Relaxed structures: I4/mmm In(101) on Pm-3m YB6(111)

3 cells of In(101) on 1 of YB6(111), with [13-1] along [10-1]; the film is strained by +0.9% and +0.2% in the plane and −0.8% along its normal. The learned potential PET-MAD placed the film on the substrate, for up to three pairs of terminations. DFT then relaxed up to 6 Å on each side of the interface, with the rest of the substrate held and the rest of the film rigid, and the same atoms of each slab alone.

The interface (B30In15Y5), relaxed in r2SCAN+rVV10:
50
Lattice="5.7783 0 0 -2.8891 5.0042 0 0 0 38.4" pbc="T T F"
B 0.805 0.461 7.688
B 4.979 0.457 7.694
B 2.894 4.079 7.691
Y -0.009 3.337 8.277
B 2.036 1.175 8.418
B 3.747 1.173 8.419
B 2.892 2.652 8.417
B 2.888 0.673 9.874
B 2.029 2.165 9.872
B 3.75 2.163 9.874
Y 0.002 0.001 10.371
B -0.88 2.828 10.811
B 0.878 2.829 10.81
B -0.002 4.349 10.811
B 0.001 2.334 12.221
B -0.866 3.837 12.22
B 0.868 3.836 12.22
Y 2.889 1.668 12.675
B -0.002 1.003 13.161
B -2.015 4.507 13.161
B 2.025 4.494 13.162
B 0.87 0.516 14.578
B 4.903 0.491 14.581
B 2.909 3.997 14.581
Y 0.021 3.326 15.176
B 3.754 1.147 15.537
B 2.014 1.184 15.531
B 2.92 2.672 15.536
B 2.859 0.658 16.972
B 3.777 2.14 16.983
B 2.032 2.197 16.965
Y 5.758 0.008 17.254
B 0.864 2.925 17.845
B -0.795 2.781 17.884
B -0.081 4.293 17.863
In 1.938 3.401 20.129
In -1.003 4.985 20.149
In -0.951 1.678 20.199
In 1.133 2.279 22.909
In 4.025 0.612 23.039
In -1.714 3.907 23.006
In 0.317 0.723 25.713
In 3.206 2.392 25.713
In 0.317 4.06 25.713
In 2.256 0.697 28.317
In -0.633 2.365 28.317
In 2.256 4.033 28.317
In 4.194 0.69 31.009
In 1.305 2.358 31.009
In -1.585 4.026 31.009

The strained slab of I4/mmm In(101) alone (In15), relaxed in r2SCAN+rVV10:
15
Lattice="5.7783 0 0 -2.8891 5.0042 0 0 0 24" pbc="T T F"
In 2.25 0.827 6.555
In -0.638 2.496 6.553
In 2.249 4.164 6.553
In 4.124 0.72 9.323
In 1.235 2.388 9.323
In -1.654 4.056 9.322
In 0.32 0.793 11.985
In 3.209 2.461 11.985
In 0.32 4.13 11.985
In 2.259 0.767 14.588
In -0.63 2.435 14.588
In 2.259 4.103 14.588
In 4.197 0.76 17.28
In 1.307 2.428 17.28
In -1.582 4.096 17.28
